Relaxed crystal structures

Rb2Li2Mg3H2F8 (I4/mmm), relaxed in r2SCAN+rVV10:
{"group": "I4/mmm", "cell": {"a": 4.015, "c": 24.598}, "sites": [["Mg", "2a", 0, 0, 0], ["Mg", "4e", 0, 0, 0.162], ["Rb", "4e", 0, 0, 0.416], ["Li", "4d", 0, 0.5, 0.25], ["H", "4e", 0, 0, 0.0819], ["F", "4e", 0, 0, 0.2417], ["F", "4c", 0, 0.5, 0], ["F", "8g", 0, 0.5, 0.1662]]}

Rb2Li2Mg3H4F6 (I4/mmm), relaxed in r2SCAN+rVV10:
{"group": "I4/mmm", "cell": {"a": 4.041, "c": 24.372}, "sites": [["Mg", "2a", 0, 0, 0], ["Mg", "4e", 0, 0, 0.1632], ["Rb", "4e", 0, 0, 0.4158], ["Li", "4d", 0, 0.5, 0.25], ["H", "4e", 0, 0, 0.0824], ["H", "4e", 0, 0, 0.2414], ["F", "4c", 0, 0.5, 0], ["F", "8g", 0, 0.5, 0.1667]]}

Rb2Li2Mg3H3F7 (I4mm), relaxed in r2SCAN+rVV10:
{"group": "I4mm", "cell": {"a": 4.029, "c": 24.481}, "sites": [["Mg", "2a", 0, 0, 0], ["Mg", "2a", 0, 0, 0.1628], ["Mg", "2a", 0, 0, 0.8375], ["Rb", "2a", 0, 0, 0.4157], ["Rb", "2a", 0, 0, 0.584], ["Li", "4b", 0, 0.5, 0.249], ["H", "2a", 0, 0, 0.0819], ["H", "2a", 0, 0, 0.9175], ["H", "2a", 0, 0, 0.2407], ["F", "2a", 0, 0, 0.7576], ["F", "4b", 0, 0.5, -0.0004], ["F", "4b", 0, 0.5, 0.1661], ["F", "4b", 0, 0.5, 0.833]]}

Rb2Li2Mg3H3F7 (Immm), relaxed in r2SCAN+rVV10:
{"group": "Immm", "cell": {"a": 3.959, "b": 4.031, "c": 24.998}, "sites": [["Mg", "2a", 0, 0, 0], ["Mg", "4i", 0, 0, 0.1618], ["Rb", "4i", 0, 0, 0.4167], ["Li", "4j", 0.5, 0, 0.2531], ["F", "4i", 0, 0, 0.0815], ["F", "4i", 0, 0, 0.2407], ["H", "2b", 0, 0.5, 0.5], ["H", "4j", 0.5, 0, 0.165], ["F", "2d", 0.5, 0, 0.5], ["F", "4j", 0.5, 0, 0.334]]}

Rb2Li2Mg3H5F5 (Immm), relaxed in r2SCAN+rVV10:
{"group": "Immm", "cell": {"a": 3.961, "b": 4.047, "c": 24.936}, "sites": [["Mg", "2a", 0, 0, 0], ["Mg", "4i", 0, 0, 0.1614], ["Rb", "4i", 0, 0, 0.4167], ["Li", "4j", 0.5, 0, 0.2533], ["H", "4i", 0, 0, 0.0815], ["F", "4i", 0, 0, 0.2406], ["H", "2b", 0, 0.5, 0.5], ["H", "4j", 0.5, 0, 0.1641], ["F", "2d", 0.5, 0, 0.5], ["F", "4j", 0.5, 0, 0.3337]]}

Rb3Li4Mg4H5F10 (Cmmm), relaxed in r2SCAN+rVV10:
{"group": "Cmmm", "cell": {"a": 4.038, "b": 36.723, "c": 4.005}, "sites": [["H", "2a", 0, 0, 0], ["Rb", "2c", 0.5, 0, 0.5], ["Mg", "4i", 0, 0.0553, 0], ["F", "4i", 0, 0.4445, 0], ["F", "4j", 0, 0.0555, 0.5], ["H", "4i", 0, 0.1103, 0], ["Rb", "4j", 0, 0.3884, 0.5], ["Mg", "4i", 0, 0.1641, 0], ["F", "4i", 0, 0.3336, 0], ["F", "4j", 0, 0.1664, 0.5], ["H", "4i", 0, 0.2179, 0], ["Li", "4i", 0, 0.2805, 0], ["Li", "4j", 0, 0.2226, 0.5], ["F", "4j", 0, 0.2744, 0.5]]}

CsRb4Li4Mg6H7F14 (Cmmm), relaxed in r2SCAN+rVV10:
{"group": "Cmmm", "cell": {"a": 4.059, "b": 53.372, "c": 4.035}, "sites": [["H", "2a", 0, 0, 0], ["Cs", "2c", 0.5, 0, 0.5], ["Mg", "4i", 0, 0.0409, 0], ["F", "4i", 0, 0.4588, 0], ["F", "4j", 0, 0.0412, 0.5], ["H", "4i", 0, 0.0789, 0], ["Rb", "4j", 0, 0.421, 0.5], ["Mg", "4i", 0, 0.1167, 0], ["F", "4i", 0, 0.3831, 0], ["F", "4j", 0, 0.1169, 0.5], ["H", "4i", 0, 0.1544, 0], ["Rb", "4j", 0, 0.3447, 0.5], ["Mg", "4i", 0, 0.1912, 0], ["F", "4i", 0, 0.3073, 0], ["F", "4j", 0, 0.1928, 0.5], ["H", "4i", 0, 0.2281, 0], ["Li", "4i", 0, 0.2707, 0], ["Li", "4j", 0, 0.2312, 0.5], ["F", "4j", 0, 0.2667, 0.5]]}

Rb5Li4Mg6H7F14 (Cmmm), relaxed in r2SCAN+rVV10:
{"group": "Cmmm", "cell": {"a": 4.045, "b": 52.884, "c": 4.022}, "sites": [["H", "2a", 0, 0, 0], ["Rb", "2c", 0.5, 0, 0.5], ["Mg", "4i", 0, 0.0384, 0], ["F", "4i", 0, 0.4616, 0], ["F", "4j", 0, 0.0384, 0.5], ["H", "4i", 0, 0.0768, 0], ["Rb", "4j", 0, 0.4231, 0.5], ["Mg", "4i", 0, 0.1152, 0], ["F", "4i", 0, 0.3847, 0], ["F", "4j", 0, 0.1153, 0.5], ["H", "4i", 0, 0.1533, 0], ["Rb", "4j", 0, 0.3458, 0.5], ["Mg", "4i", 0, 0.1905, 0], ["F", "4i", 0, 0.3079, 0], ["F", "4j", 0, 0.1921, 0.5], ["H", "4i", 0, 0.2278, 0], ["Li", "4i", 0, 0.271, 0], ["Li", "4j", 0, 0.231, 0.5], ["F", "4j", 0, 0.2669, 0.5]]}

Rb4Li6Mg5H7F13 (Pmmm), relaxed in r2SCAN+rVV10:
{"group": "Pmmm", "cell": {"a": 4.029, "b": 4.025, "c": 24.332}, "sites": [["Mg", "1a", 0, 0, 0], ["F", "1b", 0.5, 0, 0], ["F", "1e", 0, 0.5, 0], ["H", "2q", 0, 0, 0.0835], ["Rb", "2t", 0.5, 0.5, 0.0837], ["Mg", "2q", 0, 0, 0.1669], ["F", "2r", 0, 0.5, 0.1673], ["F", "2s", 0.5, 0, 0.1673], ["H", "2q", 0, 0, 0.2499], ["Rb", "2t", 0.5, 0.5, 0.2519], ["Mg", "2q", 0, 0, 0.3309], ["F", "2r", 0, 0.5, 0.3345], ["F", "2s", 0.5, 0, 0.3343], ["H", "2q", 0, 0, 0.4123], ["Li", "2r", 0, 0.5, 0.4175], ["Li", "2s", 0.5, 0, 0.4161], ["F", "2t", 0.5, 0.5, 0.422], ["Li", "1c", 0, 0, 0.5], ["Li", "1h", 0.5, 0.5, 0.5], ["H", "1d", 0.5, 0, 0.5], ["F", "1g", 0, 0.5, 0.5]]}

Rb3Li4Mg4H5F10 (Amm2), relaxed in r2SCAN+rVV10:
{"group": "Amm2", "cell": {"a": 4.012, "b": 4.038, "c": 36.694}, "sites": [["H", "2a", 0, 0, 0], ["Rb", "2b", 0.5, 0, 0.5001], ["Mg", "2a", 0, 0, 0.0555], ["Mg", "2a", 0, 0, 0.9449], ["F", "2a", 0, 0, 0.4445], ["F", "2a", 0, 0, 0.5555], ["F", "2b", 0.5, 0, 0.0555], ["F", "2b", 0.5, 0, 0.9445], ["H", "2a", 0, 0, 0.1103], ["H", "2a", 0, 0, 0.8897], ["Rb", "2b", 0.5, 0, 0.3885], ["Rb", "2b", 0.5, 0, 0.6117], ["Mg", "2a", 0, 0, 0.1642], ["Mg", "2a", 0, 0, 0.8362], ["F", "2a", 0, 0, 0.3335], ["F", "2a", 0, 0, 0.6664], ["F", "2b", 0.5, 0, 0.1663], ["F", "2b", 0.5, 0, 0.8335], ["H", "2a", 0, 0, 0.2179], ["F", "2a", 0, 0, 0.7815], ["Li", "2a", 0, 0, 0.2799], ["Li", "2a", 0, 0, 0.7204], ["Li", "2b", 0.5, 0, 0.2219], ["Li", "2b", 0.5, 0, 0.7767], ["H", "2b", 0.5, 0, 0.2738], ["F", "2b", 0.5, 0, 0.7252]]}

Rb5Li8Mg6H8F17 (Amm2), relaxed in r2SCAN+rVV10:
{"group": "Amm2", "cell": {"a": 4.026, "b": 4.029, "c": 60.768}, "sites": [["H", "2a", 0, 0, 0], ["Rb", "2b", 0.5, 0, 0.5], ["Mg", "2a", 0, 0, 0.0335], ["Mg", "2a", 0, 0, 0.9665], ["F", "2a", 0, 0, 0.4665], ["F", "2a", 0, 0, 0.5335], ["F", "2b", 0.5, 0, 0.0335], ["F", "2b", 0.5, 0, 0.9665], ["H", "2a", 0, 0, 0.0669], ["H", "2a", 0, 0, 0.9331], ["Rb", "2b", 0.5, 0, 0.433], ["Rb", "2b", 0.5, 0, 0.567], ["Mg", "2a", 0, 0, 0.1003], ["Mg", "2a", 0, 0, 0.8997], ["F", "2a", 0, 0, 0.3995], ["F", "2a", 0, 0, 0.6005], ["F", "2b", 0.5, 0, 0.1005], ["F", "2b", 0.5, 0, 0.8995], ["H", "2a", 0, 0, 0.1335], ["H", "2a", 0, 0, 0.8665], ["Rb", "2b", 0.5, 0, 0.3657], ["Rb", "2b", 0.5, 0, 0.6343], ["Mg", "2a", 0, 0, 0.166], ["Mg", "2a", 0, 0, 0.834], ["F", "2a", 0, 0, 0.3327], ["F", "2a", 0, 0, 0.6674], ["F", "2b", 0.5, 0, 0.1674], ["F", "2b", 0.5, 0, 0.8326], ["H", "2a", 0, 0, 0.1985], ["H", "2a", 0, 0, 0.8015], ["Li", "2a", 0, 0, 0.2999], ["Li", "2a", 0, 0, 0.7003], ["Li", "2b", 0.5, 0, 0.2004], ["Li", "2b", 0.5, 0, 0.7994], ["F", "2b", 0.5, 0, 0.2975], ["F", "2b", 0.5, 0, 0.7024], ["Li", "2a", 0, 0, 0.2341], ["Li", "2a", 0, 0, 0.7654], ["Li", "2b", 0.5, 0, 0.2666], ["Li", "2b", 0.5, 0, 0.7334], ["H", "2a", 0, 0, 0.2664], ["F", "2a", 0, 0, 0.7335], ["F", "2b", 0.5, 0, 0.2335], ["F", "2b", 0.5, 0, 0.7663]]}

Rb5Li8Mg6H8F17 (Cmmm), relaxed in r2SCAN+rVV10:
{"group": "Cmmm", "cell": {"a": 4.026, "b": 60.825, "c": 4.024}, "sites": [["F", "2a", 0, 0, 0], ["Rb", "2c", 0.5, 0, 0.5], ["Mg", "4i", 0, 0.0333, 0], ["F", "4i", 0, 0.4667, 0], ["F", "4j", 0, 0.0333, 0.5], ["F", "4i", 0, 0.0666, 0], ["Rb", "4j", 0, 0.4333, 0.5], ["Mg", "4i", 0, 0.0998, 0], ["F", "4i", 0, 0.4, 0], ["F", "4j", 0, 0.1, 0.5], ["F", "4i", 0, 0.133, 0], ["Rb", "4j", 0, 0.3662, 0.5], ["Mg", "4i", 0, 0.1657, 0], ["F", "4i", 0, 0.3331, 0], ["F", "4j", 0, 0.1669, 0.5], ["H", "4i", 0, 0.1982, 0], ["Li", "4i", 0, 0.3, 0], ["Li", "4j", 0, 0.2001, 0.5], ["H", "4j", 0, 0.2974, 0.5], ["Li", "4i", 0, 0.2342, 0], ["Li", "4j", 0, 0.2668, 0.5], ["H", "4i", 0, 0.2665, 0], ["H", "4j", 0, 0.2334, 0.5]]}
